Relaxed point defects in MoO3 (Pnma)

Each is one defect in a periodic cell, named by the atoms that it adds and removes. Nearby atoms may have rearranged, and its site needn't be the most stable one. Unless it was free, the lattice is the bulk crystal's, which may come from another functional.

One interstitial P atom (Mo32O96P, charge -1), loosely relaxed in r2SCAN+rVV10:
129
Lattice="0 7.3546 -7.8132 0 -7.3546 -7.8132 -13.7656 0 0" pbc="T T T"
O -5.914 -0.93 -13.693
O -1.246 -0.92 -13.728
O -3.737 0.859 -13.688
O -10.024 -0.915 -13.594
O -12.544 0.924 -13.615
O -7.761 0.949 -13.633
Mo -8.365 -0.93 -13.491
Mo -5.383 0.827 -13.493
Mo -1.458 -0.921 -11.979
Mo -1.46 2.758 -11.983
O -5.646 -2.81 -11.806
O -3.118 -0.928 -11.811
O -3.122 2.757 -11.833
O -0.901 -2.758 -11.723
O -12.847 -0.92 -11.734
O -8.121 -0.914 -11.701
O -0.907 0.918 -11.725
O -5.635 0.963 -11.716
O -12.861 2.757 -11.728
O -8.189 2.76 -11.662
O -10.669 -2.778 -11.619
O -10.672 0.942 -11.623
Mo -12.327 -2.759 -11.437
Mo -12.329 0.92 -11.437
Mo -8.376 -4.596 -9.994
Mo -5.4 -2.669 -10.036
O -3.75 -2.714 -9.873
O -1.24 -4.594 -9.817
O -7.767 -2.778 -9.809
O -5.913 -0.915 -9.801
O -1.24 -0.922 -9.821
O -3.726 0.956 -9.821
O -1.244 2.76 -9.827
O -3.726 4.561 -9.82
O -10 -4.595 -9.663
O -12.544 -2.755 -9.71
O -10.018 -0.925 -9.694
O -12.547 0.915 -9.71
O -7.814 0.908 -9.738
Mo -5.379 0.958 -9.736
O -10.06 2.759 -9.678
Mo -8.405 2.759 -9.656
O -5.979 2.758 -9.743
O -12.546 4.601 -9.711
O -7.813 4.608 -9.734
Mo -5.38 4.558 -9.735
O -6.002 -4.597 -9.593
Mo -8.36 -0.915 -9.581
Mo -1.463 -4.596 -8.071
Mo -1.464 -0.92 -8.074
Mo -1.454 2.759 -8.078
Mo -1.464 6.436 -8.074
O -3.125 -4.595 -7.911
O -3.124 -0.922 -7.915
O -5.634 0.904 -7.861
O -3.112 2.759 -7.909
O -5.634 4.614 -7.859
O -3.124 6.436 -7.915
O -0.91 -6.434 -7.817
O -5.636 -6.077 -7.846
O -12.855 -4.597 -7.827
O -7.762 -4.598 -7.824
P -6.196 -4.597 -7.84
O -5.636 -3.118 -7.846
O -0.91 -2.759 -7.814
O -8.117 -0.972 -7.789
O -12.861 -0.922 -7.82
O -0.906 0.919 -7.819
O -12.853 2.758 -7.826
O -8.16 2.756 -7.805
O -0.906 4.597 -7.816
O -12.86 6.436 -7.82
O -8.117 6.489 -7.789
O -10.673 -6.436 -7.717
O -10.673 -2.757 -7.716
O -10.677 0.904 -7.721
O -10.677 4.612 -7.72
Mo -12.328 -6.436 -7.53
Mo -12.328 -2.759 -7.529
Mo -12.332 0.915 -7.53
Mo -12.332 4.599 -7.529
O -5.984 -4.596 -6.095
Mo -5.388 0.957 -6.002
Mo -8.409 2.758 -5.951
O -5.984 2.758 -5.958
Mo -5.387 4.558 -6
O -10.004 -4.596 -5.868
O -1.239 -4.599 -5.918
O -3.737 -2.697 -5.873
O -5.914 -0.908 -5.882
O -1.245 -0.914 -5.915
O -7.818 0.906 -5.874
O -3.733 0.956 -5.928
O -10.062 2.758 -5.864
O -1.242 2.756 -5.913
O -7.819 4.611 -5.876
O -3.732 4.559 -5.927
O -12.544 -2.763 -5.801
O -7.761 -2.787 -5.824
O -10.024 -0.922 -5.781
O -12.543 0.922 -5.801
O -12.543 4.595 -5.801
Mo -5.383 -2.666 -5.678
Mo -8.365 -0.908 -5.679
Mo -8.364 -4.596 -5.621
Mo -1.457 -0.917 -4.166
Mo -1.453 2.758 -4.167
O -3.117 -0.909 -3.998
O -5.646 0.971 -3.994
O -8.202 2.759 -3.952
O -3.112 2.757 -3.989
O -5.635 -2.8 -3.902
O -0.908 -2.756 -3.915
O -12.846 -0.92 -3.921
O -8.121 -0.928 -3.888
O -0.899 0.92 -3.907
O -12.857 2.757 -3.914
O -10.672 -2.78 -3.81
O -10.668 0.941 -3.806
Mo -12.329 -2.76 -3.624
Mo -12.326 0.919 -3.623
Mo -5.401 0.83 -2.224
O -3.75 0.875 -2.061
O -5.914 -0.923 -1.988
O -1.239 -0.921 -2.008
O -7.767 0.94 -2
O -10.017 -0.916 -1.881
O -12.544 0.917 -1.896
Mo -8.36 -0.924 -1.768

One interstitial P atom (Mo32O96P, charge +1), loosely relaxed in r2SCAN+rVV10:
129
Lattice="0 7.3546 -7.8132 0 -7.3546 -7.8132 -13.7656 0 0" pbc="T T T"
O -5.895 -0.912 -13.733
O -1.244 -0.917 -13.731
O -3.747 0.868 -13.695
O -10.028 -0.932 -13.575
O -12.554 0.924 -13.61
O -7.758 0.949 -13.633
Mo -8.373 -0.932 -13.49
Mo -5.389 0.827 -13.489
Mo -1.452 -0.92 -12.007
Mo -1.453 2.759 -12.009
O -5.644 -2.806 -11.801
O -3.114 -0.927 -11.818
O -3.117 2.757 -11.834
O -0.925 -2.756 -11.708
O -12.865 -0.92 -11.733
O -8.103 -0.913 -11.701
O -0.931 0.919 -11.705
O -5.624 0.965 -11.738
O -12.88 2.757 -11.726
O -8.184 2.759 -11.653
O -10.671 -2.78 -11.605
O -10.674 0.945 -11.61
Mo -12.328 -2.759 -11.43
Mo -12.331 0.92 -11.43
Mo -5.413 -2.673 -10.055
Mo -8.392 -4.596 -9.987
O -3.765 -2.727 -9.879
O -1.238 -4.593 -9.824
O -7.76 -2.776 -9.811
O -5.897 -0.933 -9.775
O -1.24 -0.923 -9.825
O -3.725 0.941 -9.823
O -5.92 2.759 -9.769
O -1.242 2.761 -9.829
O -3.725 4.576 -9.822
O -10.011 -4.596 -9.656
O -12.553 -2.755 -9.705
O -10.019 -0.911 -9.694
O -12.556 0.915 -9.706
O -7.774 0.911 -9.737
Mo -5.374 0.956 -9.726
O -10.056 2.758 -9.656
O -12.557 4.601 -9.706
O -7.774 4.604 -9.733
Mo -5.374 4.56 -9.723
O -5.998 -4.598 -9.595
Mo -8.366 -0.914 -9.58
Mo -8.405 2.758 -9.645
Mo -1.453 -4.595 -8.101
Mo -1.457 -0.921 -8.101
Mo -1.447 2.76 -8.104
Mo -1.458 6.439 -8.101
O -3.115 -4.595 -7.918
O -3.119 -0.927 -7.921
O -5.602 0.921 -7.869
O -3.108 2.76 -7.915
O -5.601 4.596 -7.867
O -3.119 6.44 -7.92
O -0.931 -6.433 -7.801
O -5.634 -6.069 -7.842
O -12.869 -4.597 -7.826
O -7.767 -4.598 -7.828
P -6.207 -4.597 -7.839
O -5.634 -3.127 -7.843
O -0.931 -2.758 -7.796
O -8.12 -0.965 -7.787
O -12.879 -0.923 -7.819
O -0.93 0.919 -7.803
O -12.872 2.757 -7.825
O -8.131 2.755 -7.799
O -0.93 4.599 -7.798
O -12.879 6.437 -7.819
O -8.119 6.482 -7.787
O -10.673 -6.441 -7.701
O -10.673 -2.751 -7.701
O -10.681 0.903 -7.709
O -10.681 4.613 -7.708
Mo -12.328 -6.437 -7.523
Mo -12.328 -2.758 -7.522
Mo -12.335 0.915 -7.523
Mo -12.335 4.599 -7.523
O -5.989 -4.596 -6.091
Mo -5.384 0.956 -6.033
Mo -5.383 4.559 -6.028
O -10.014 -4.597 -5.85
O -1.239 -4.599 -5.919
O -3.748 -2.705 -5.881
O -5.896 -0.928 -5.923
O -1.244 -0.915 -5.918
O -7.78 0.906 -5.872
O -3.734 0.949 -5.937
O -10.061 2.758 -5.869
Mo -8.413 2.758 -5.941
O -5.935 2.757 -5.945
O -1.24 2.756 -5.918
O -7.781 4.609 -5.875
O -3.733 4.566 -5.935
O -12.553 -2.762 -5.796
O -7.758 -2.787 -5.824
O -10.028 -0.906 -5.762
O -12.553 0.922 -5.797
O -12.553 4.595 -5.796
Mo -5.39 -2.666 -5.672
Mo -8.374 -0.906 -5.677
Mo -8.377 -4.596 -5.61
Mo -1.451 -0.915 -4.194
Mo -1.448 2.759 -4.194
O -3.113 -0.908 -4.006
O -5.643 0.965 -3.99
O -8.202 2.759 -3.95
O -3.109 2.756 -4.002
O -5.625 -2.802 -3.923
O -0.931 -2.755 -3.897
O -12.865 -0.92 -3.919
O -8.104 -0.93 -3.888
O -0.924 0.92 -3.89
O -12.875 2.757 -3.912
O -10.674 -2.782 -3.796
O -10.671 0.943 -3.792
Mo -12.33 -2.76 -3.617
Mo -12.328 0.919 -3.616
Mo -5.414 0.832 -2.244
O -3.766 0.887 -2.066
O -5.899 -0.906 -1.96
O -1.24 -0.92 -2.012
O -7.762 0.937 -2.001
O -10.019 -0.93 -1.88
O -12.552 0.917 -1.891
Mo -8.366 -0.926 -1.766

One interstitial P atom (Mo32O96P, charge +3), loosely relaxed in r2SCAN+rVV10:
129
Lattice="0 7.3546 -7.8132 0 -7.3546 -7.8132 -13.7656 0 0" pbc="T T T"
Mo -5.441 0.935 -13.974
O -3.78 0.944 -13.788
O -5.971 -0.904 -13.667
O -7.797 0.932 -13.685
P -13.082 -0.904 -13.633
O -9.994 -0.903 -13.56
O -0.888 -0.901 -13.631
O -12.519 0.573 -13.62
Mo -8.326 -0.905 -13.382
Mo -1.487 2.774 -11.985
O -12.884 -0.91 -11.878
O -3.142 -0.901 -11.85
O -5.652 -2.744 -11.787
O -5.654 0.936 -11.788
O -3.131 2.772 -11.827
O -0.938 -2.731 -11.693
O -8.111 -0.905 -11.662
O -0.935 0.922 -11.684
O -12.798 2.761 -11.701
O -8.11 2.773 -11.659
O -10.637 -2.804 -11.579
O -10.62 0.994 -11.58
Mo -1.53 -0.903 -11.529
Mo -12.277 -2.837 -11.411
Mo -12.26 1.025 -11.428
Mo -5.441 -2.741 -10.065
Mo -5.443 0.933 -10.066
Mo -5.442 4.615 -10.067
O -3.776 -2.705 -9.884
O -3.778 0.899 -9.886
O -3.778 4.641 -9.891
O -5.963 -4.581 -9.761
O -1.214 -4.569 -9.798
O -7.789 -2.745 -9.779
O -5.985 -0.904 -9.766
O -7.791 0.934 -9.781
O -5.966 2.773 -9.761
O -1.206 2.769 -9.797
O -7.798 4.611 -9.775
O -9.987 -4.572 -9.658
O -12.536 -2.704 -9.672
O -9.985 -0.909 -9.672
O -1.315 -0.908 -9.747
O -12.527 0.881 -9.68
O -9.987 2.767 -9.659
O -12.515 4.656 -9.726
Mo -8.322 -4.581 -9.475
Mo -8.32 -0.906 -9.476
Mo -8.321 2.771 -9.476
Mo -1.505 -4.59 -8.075
Mo -1.501 2.784 -8.076
Mo -1.512 6.449 -8.06
Mo -12.261 -6.318 -7.988
O -3.151 -4.599 -7.952
O -3.148 2.793 -7.958
Mo -12.25 4.515 -7.97
O -5.652 -6.424 -7.884
O -5.655 -2.74 -7.883
O -5.655 0.932 -7.882
O -5.653 4.615 -7.885
O -0.932 -6.433 -7.805
O -10.626 -6.341 -7.783
O -8.115 -4.581 -7.753
O -0.957 -2.722 -7.793
O -8.118 -0.904 -7.755
O -3.156 -0.899 -7.803
Mo -1.513 -0.902 -7.773
O -0.952 0.915 -7.802
O -12.793 2.769 -7.754
O -8.115 2.771 -7.754
O -10.614 4.541 -7.782
O -0.926 4.625 -7.797
O -3.144 6.446 -7.825
O -8.11 6.452 -7.751
O -12.816 -4.579 -7.742
O -10.597 -2.721 -7.709
O -12.821 -0.91 -7.728
O -10.585 0.906 -7.723
Mo -12.238 -2.706 -7.608
Mo -12.226 0.893 -7.648
O -12.888 6.457 -7.565
Mo -5.448 -2.746 -6.16
Mo -5.449 0.939 -6.159
Mo -5.442 4.612 -6.162
O -3.784 -2.751 -5.977
O -3.785 0.946 -5.974
O -3.78 4.6 -5.978
O -5.982 -4.583 -5.86
O -1.23 -4.581 -5.902
O -7.796 -2.744 -5.872
O -5.976 -0.904 -5.856
O -1.219 -0.9 -5.871
O -7.797 0.934 -5.87
O -5.984 2.775 -5.859
O -1.231 2.764 -5.906
O -7.798 4.614 -5.875
O -12.489 -2.737 -5.781
O -12.485 0.927 -5.802
O -12.524 4.973 -5.82
O -9.993 -4.585 -5.745
O -9.984 -0.904 -5.749
O -9.993 2.779 -5.75
Mo -8.327 -4.584 -5.568
Mo -8.32 -0.905 -5.564
Mo -8.328 2.775 -5.569
Mo -1.49 2.772 -4.176
Mo -1.497 -0.904 -4.062
O -5.659 -2.745 -3.975
O -3.141 -0.905 -4.008
O -5.659 0.937 -3.976
O -3.134 2.772 -4.016
Mo -12.226 -2.706 -3.905
O -0.934 -2.73 -3.881
O -12.813 -0.9 -3.884
Mo -12.234 0.899 -3.948
O -0.936 0.923 -3.876
O -12.818 2.784 -3.904
O -10.586 -2.716 -3.826
O -8.115 -0.905 -3.842
O -10.595 0.916 -3.839
O -8.113 2.775 -3.847
Mo -5.442 0.932 -2.254
O -3.777 0.905 -2.079
O -5.984 -0.904 -1.953
O -1.29 -0.908 -1.989
O -7.796 0.936 -1.965
O -12.515 0.897 -1.92
O -9.992 -0.9 -1.827
Mo -8.325 -0.904 -1.659

One interstitial P atom (Mo32O96P, charge +5), loosely relaxed in r2SCAN+rVV10:
129
Lattice="0 7.3546 -7.8132 0 -7.3546 -7.8132 -13.7656 0 0" pbc="T T T"
Mo -5.393 0.868 -13.96
O -1.237 -0.913 -13.77
O -3.743 0.915 -13.801
O -12.566 0.927 -13.651
O -5.945 -0.941 -13.637
O -9.973 -0.816 -13.576
O -7.738 0.926 -13.642
Mo -8.329 -0.911 -13.343
Mo -1.454 -0.927 -12.033
Mo -1.457 2.759 -12.018
O -3.106 -0.925 -11.855
O -5.632 -2.779 -11.755
O -5.644 0.952 -11.79
O -3.109 2.756 -11.843
O -0.912 -2.758 -11.717
O -12.853 -0.911 -11.708
O -0.899 0.915 -11.72
O -12.876 2.758 -11.7
O -10.668 -2.77 -11.582
O -8.138 -0.929 -11.62
O -10.711 0.957 -11.619
O -8.206 2.76 -11.644
Mo -12.326 -2.759 -11.414
Mo -12.359 0.922 -11.355
Mo -5.392 0.943 -10.061
Mo -5.392 4.574 -10.062
Mo -8.108 -4.596 -9.966
Mo -5.377 -2.713 -10.036
O -3.728 -2.771 -9.882
O -3.742 0.957 -9.913
O -3.742 4.559 -9.912
O -1.272 -4.594 -9.806
O -5.937 -0.899 -9.76
O -1.25 -0.922 -9.811
O -7.844 0.942 -9.776
O -6.001 2.758 -9.76
O -1.211 2.76 -9.828
O -7.843 4.575 -9.773
O -6.057 -4.597 -9.729
O -12.546 -2.775 -9.681
O -7.767 -2.759 -9.74
O -10.011 2.759 -9.655
O -12.513 0.906 -9.63
Mo -8.362 2.758 -9.552
O -12.514 4.611 -9.632
O -9.865 -4.596 -9.486
O -9.979 -0.975 -9.542
Mo -8.323 -0.909 -9.428
Mo -1.5 -4.596 -8.096
Mo -1.536 -0.858 -8.102
Mo -1.471 2.759 -8.11
Mo -1.536 6.375 -8.103
O -3.189 -0.876 -7.975
O -3.124 2.758 -7.975
O -3.189 6.391 -7.975
O -5.631 -6.451 -7.871
O -3.153 -4.596 -7.925
O -5.633 -2.743 -7.872
O -5.654 0.937 -7.865
O -5.655 4.579 -7.867
O -0.861 -6.465 -7.797
O -13.016 -4.597 -7.812
P -9.933 -4.596 -7.76
O -8.367 -4.597 -7.767
O -0.86 -2.728 -7.794
O -12.704 -0.959 -7.816
O -0.905 0.913 -7.807
O -12.822 2.759 -7.791
O -8.119 2.758 -7.752
O -0.906 4.605 -7.803
O -12.711 6.475 -7.817
O -10.739 -5.942 -7.744
O -10.74 -3.251 -7.744
O -8.051 -0.9 -7.713
O -8.052 6.419 -7.713
O -10.616 0.975 -7.627
O -10.618 4.545 -7.628
Mo -12.569 -6.447 -7.534
Mo -12.569 -2.744 -7.533
Mo -12.275 0.957 -7.492
Mo -12.277 4.561 -7.492
Mo -5.393 -2.708 -6.148
Mo -5.389 0.943 -6.144
Mo -5.388 4.574 -6.145
O -9.842 -4.596 -6.015
O -3.743 -2.755 -5.991
O -1.237 -0.921 -5.957
O -3.738 0.956 -6.002
O -1.228 2.756 -5.952
O -3.737 4.56 -6.004
O -6.055 -4.597 -5.896
O -1.249 -4.599 -5.94
Mo -8.367 2.758 -5.9
O -12.567 -2.767 -5.838
O -7.737 -2.764 -5.831
O -9.972 -1.024 -5.762
O -5.944 -0.899 -5.824
O -12.545 0.899 -5.785
O -7.852 0.945 -5.811
O -10.01 2.759 -5.758
O -5.996 2.759 -5.834
O -12.545 4.62 -5.785
O -7.853 4.571 -5.814
Mo -8.089 -4.596 -5.536
Mo -8.329 -0.927 -5.531
Mo -1.454 -0.909 -4.22
Mo -1.454 2.758 -4.228
O -5.642 -2.792 -3.977
O -3.106 -0.912 -4.043
O -3.107 2.757 -4.049
O -0.901 -2.752 -3.91
O -12.854 -0.926 -3.897
O -5.634 0.942 -3.941
O -0.912 0.92 -3.9
O -12.849 2.758 -3.919
O -8.185 2.758 -3.871
O -10.712 -2.794 -3.806
O -8.138 -0.911 -3.807
O -10.667 0.933 -3.768
Mo -12.326 0.92 -3.601
Mo -12.359 -2.759 -3.544
Mo -5.377 0.875 -2.222
O -3.727 0.932 -2.071
O -1.25 -0.921 -1.999
O -5.938 -0.938 -1.948
O -12.545 0.938 -1.868
O -7.768 0.921 -1.929
O -9.98 -0.863 -1.729
Mo -8.324 -0.929 -1.615

One interstitial P atom (Mo32O96P, charge -2, atomic moments summing to 0.9 μB), loosely relaxed in r2SCAN+rVV10:
129
Lattice="0 7.3546 -7.8132 0 -7.3546 -7.8132 -13.7656 0 0" pbc="T T T"
Mo -5.376 0.876 -13.84
O -3.715 0.906 -13.755
O -5.939 -0.942 -13.69
O -1.251 -0.931 -13.733
O -12.509 0.904 -13.719
O -9.991 -0.858 -13.629
O -7.728 0.932 -13.611
Mo -8.333 -0.931 -13.452
Mo -1.457 -0.926 -11.97
Mo -1.465 2.757 -11.958
O -3.112 -0.917 -11.811
O -5.605 0.94 -11.773
O -0.899 0.916 -11.751
O -3.12 2.757 -11.8
O -5.602 -2.785 -11.724
O -0.916 -2.754 -11.712
O -12.864 -0.895 -11.659
O -8.145 -0.914 -11.667
O -10.683 0.963 -11.667
O -12.893 2.758 -11.72
O -8.226 2.761 -11.652
O -10.635 -2.802 -11.595
Mo -12.296 -2.763 -11.529
Mo -12.337 0.924 -11.446
Mo -8.08 -4.596 -10.011
Mo -5.371 -2.712 -9.922
Mo -5.399 0.943 -9.946
Mo -5.399 4.574 -9.948
O -1.301 -4.594 -9.777
O -7.751 -2.759 -9.781
O -3.709 -2.745 -9.823
O -5.933 -0.901 -9.801
O -1.27 -0.899 -9.797
O -3.739 0.96 -9.847
O -6.049 2.759 -9.82
O -1.24 2.761 -9.805
O -3.739 4.557 -9.848
O -6.064 -4.597 -9.748
O -12.522 -2.735 -9.683
O -7.829 0.912 -9.723
O -12.497 0.951 -9.68
O -10.037 2.76 -9.674
O -12.497 4.565 -9.68
O -7.829 4.606 -9.719
O -10.002 -0.951 -9.635
Mo -8.377 2.759 -9.611
O -9.843 -4.596 -9.512
Mo -8.337 -0.906 -9.542
Mo -1.509 -0.867 -8.05
Mo -1.509 6.383 -8.05
Mo -1.521 -4.597 -8.022
Mo -1.477 2.758 -8.046
O -3.179 -4.597 -7.877
O -3.164 -0.883 -7.909
O -3.131 2.759 -7.906
O -3.164 6.397 -7.909
O -0.885 -6.464 -7.818
O -5.605 -6.446 -7.843
O -10.69 -5.954 -7.787
O -13.045 -4.596 -7.815
P -9.91 -4.598 -7.789
O -8.344 -4.598 -7.782
O -10.689 -3.241 -7.786
O -5.605 -2.745 -7.844
O -0.883 -2.729 -7.815
O -8.096 -0.961 -7.763
O -12.858 -0.913 -7.816
O -0.914 0.928 -7.808
O -5.619 0.954 -7.846
O -8.154 2.757 -7.782
O -5.619 4.564 -7.847
O -0.915 4.588 -7.803
O -12.86 6.426 -7.816
O -8.096 6.481 -7.763
Mo -12.547 -6.446 -7.665
Mo -12.545 -2.749 -7.665
O -10.641 0.937 -7.677
O -12.849 2.758 -7.723
O -10.641 4.581 -7.676
Mo -12.298 0.935 -7.55
Mo -12.297 4.582 -7.549
O -9.85 -4.597 -6.05
Mo -5.376 -2.713 -6.027
Mo -5.401 0.943 -6.039
Mo -5.401 4.574 -6.04
O -6.066 -4.596 -5.912
O -1.278 -4.598 -5.922
O -12.508 -2.743 -5.906
O -3.715 -2.743 -5.942
O -5.94 -0.896 -5.878
O -1.249 -0.903 -5.921
O -3.74 0.956 -5.936
Mo -8.375 2.759 -5.944
O -6.043 2.759 -5.867
O -1.245 2.756 -5.889
O -3.74 4.559 -5.937
O -7.728 -2.769 -5.801
O -9.991 -0.979 -5.817
O -12.518 0.9 -5.753
O -7.835 0.905 -5.84
O -10.029 2.759 -5.806
O -12.519 4.616 -5.752
O -7.835 4.613 -5.845
Mo -8.081 -4.596 -5.567
Mo -8.333 -0.905 -5.639
Mo -1.455 -0.912 -4.158
Mo -1.466 2.758 -4.132
O -5.605 -2.777 -3.96
O -3.111 -0.92 -3.999
O -3.122 2.757 -3.983
O -10.683 -2.8 -3.854
O -0.899 -2.754 -3.941
O -8.145 -0.927 -3.853
O -5.602 0.948 -3.911
O -0.914 0.915 -3.895
O -8.188 2.76 -3.926
O -12.864 -0.943 -3.846
O -10.635 0.966 -3.781
O -12.861 2.758 -3.815
Mo -12.296 0.925 -3.716
Mo -12.337 -2.763 -3.633
Mo -5.37 0.874 -2.108
O -5.934 -0.937 -1.988
O -1.27 -0.944 -1.984
O -7.752 0.922 -1.972
O -3.709 0.905 -2.011
O -12.522 0.895 -1.87
O -10.003 -0.886 -1.82
Mo -8.338 -0.93 -1.729

One interstitial P atom (Mo32O96P, atomic moments summing to 0.9 μB), loosely relaxed in r2SCAN+rVV10:
129
Lattice="0 7.3546 -7.8132 0 -7.3546 -7.8132 -13.7656 0 0" pbc="T T T"
O -5.91 -0.927 -13.701
O -1.239 -0.918 -13.732
O -3.739 0.861 -13.691
O -10.026 -0.918 -13.587
O -12.55 0.924 -13.612
O -7.758 0.948 -13.631
Mo -8.368 -0.931 -13.487
Mo -5.386 0.827 -13.491
Mo -1.452 -0.92 -12.006
Mo -1.454 2.759 -12.009
O -5.645 -2.812 -11.805
O -3.109 -0.928 -11.818
O -3.113 2.757 -11.837
O -0.918 -2.756 -11.708
O -12.859 -0.919 -11.735
O -8.118 -0.914 -11.698
O -0.925 0.919 -11.707
O -5.63 0.964 -11.72
O -12.871 2.757 -11.729
O -8.188 2.759 -11.658
O -10.669 -2.778 -11.61
O -10.671 0.942 -11.613
Mo -12.324 -2.759 -11.434
Mo -12.326 0.92 -11.433
Mo -8.379 -4.596 -9.991
Mo -5.405 -2.67 -10.043
O -3.753 -2.717 -9.878
O -1.233 -4.593 -9.823
O -7.764 -2.777 -9.808
O -5.909 -0.921 -9.794
O -1.234 -0.923 -9.826
O -3.725 0.954 -9.821
O -1.237 2.761 -9.831
O -3.725 4.563 -9.82
O -10.002 -4.596 -9.658
O -12.55 -2.755 -9.707
O -10.019 -0.921 -9.69
O -12.552 0.915 -9.708
O -7.804 0.908 -9.736
Mo -5.379 0.958 -9.734
O -10.06 2.759 -9.671
Mo -8.405 2.758 -9.652
O -5.966 2.758 -9.749
O -12.552 4.601 -9.708
O -7.803 4.607 -9.732
Mo -5.379 4.558 -9.733
O -6.002 -4.597 -9.594
Mo -8.362 -0.915 -9.577
Mo -1.455 -4.595 -8.099
Mo -1.459 -0.92 -8.1
Mo -1.448 2.76 -8.104
Mo -1.458 6.438 -8.1
O -3.114 -4.595 -7.918
O -3.116 -0.924 -7.921
O -5.624 0.906 -7.863
O -3.103 2.76 -7.914
O -5.624 4.611 -7.862
O -3.116 6.437 -7.921
O -0.927 -6.433 -7.801
O -5.632 -6.074 -7.847
O -12.865 -4.597 -7.829
O -7.763 -4.598 -7.823
P -6.199 -4.597 -7.839
O -5.632 -3.122 -7.846
O -0.927 -2.758 -7.796
O -8.118 -0.971 -7.786
O -12.872 -0.923 -7.821
O -0.923 0.92 -7.804
O -12.864 2.757 -7.827
O -8.154 2.755 -7.801
O -0.923 4.599 -7.799
O -12.871 6.437 -7.821
O -8.118 6.488 -7.786
O -10.672 -6.437 -7.707
O -10.672 -2.756 -7.706
O -10.677 0.904 -7.712
O -10.677 4.613 -7.711
Mo -12.325 -6.436 -7.526
Mo -12.325 -2.759 -7.526
Mo -12.33 0.915 -7.526
Mo -12.33 4.599 -7.526
O -5.986 -4.597 -6.093
Mo -5.389 0.957 -6.011
O -5.974 2.757 -5.954
Mo -5.389 4.558 -6.01
O -10.005 -4.597 -5.862
O -1.232 -4.599 -5.921
O -3.739 -2.698 -5.877
O -5.91 -0.913 -5.89
O -1.239 -0.914 -5.919
O -7.809 0.905 -5.872
O -3.734 0.956 -5.932
O -10.063 2.758 -5.862
Mo -8.411 2.758 -5.946
O -1.235 2.756 -5.919
O -7.81 4.611 -5.874
O -3.733 4.56 -5.932
O -12.55 -2.763 -5.798
O -7.758 -2.787 -5.822
O -10.026 -0.919 -5.774
O -12.548 0.921 -5.799
O -12.549 4.595 -5.798
Mo -5.386 -2.666 -5.676
Mo -8.368 -0.908 -5.674
Mo -8.365 -4.596 -5.616
Mo -1.451 -0.915 -4.193
Mo -1.447 2.759 -4.194
O -3.108 -0.908 -4.005
O -5.646 0.973 -3.993
O -3.103 2.757 -3.999
O -5.63 -2.802 -3.906
O -0.925 -2.755 -3.898
O -12.858 -0.92 -3.922
O -8.118 -0.929 -3.885
O -0.917 0.92 -3.89
O -12.867 2.757 -3.915
O -8.203 2.758 -3.949
O -10.671 -2.78 -3.8
O -10.668 0.941 -3.796
Mo -12.326 -2.76 -3.62
Mo -12.324 0.919 -3.62
Mo -5.405 0.829 -2.231
O -3.753 0.878 -2.066
O -5.91 -0.919 -1.98
O -1.234 -0.92 -2.013
O -7.765 0.938 -1.999
O -10.019 -0.92 -1.877
O -12.549 0.916 -1.894
Mo -8.362 -0.925 -1.763
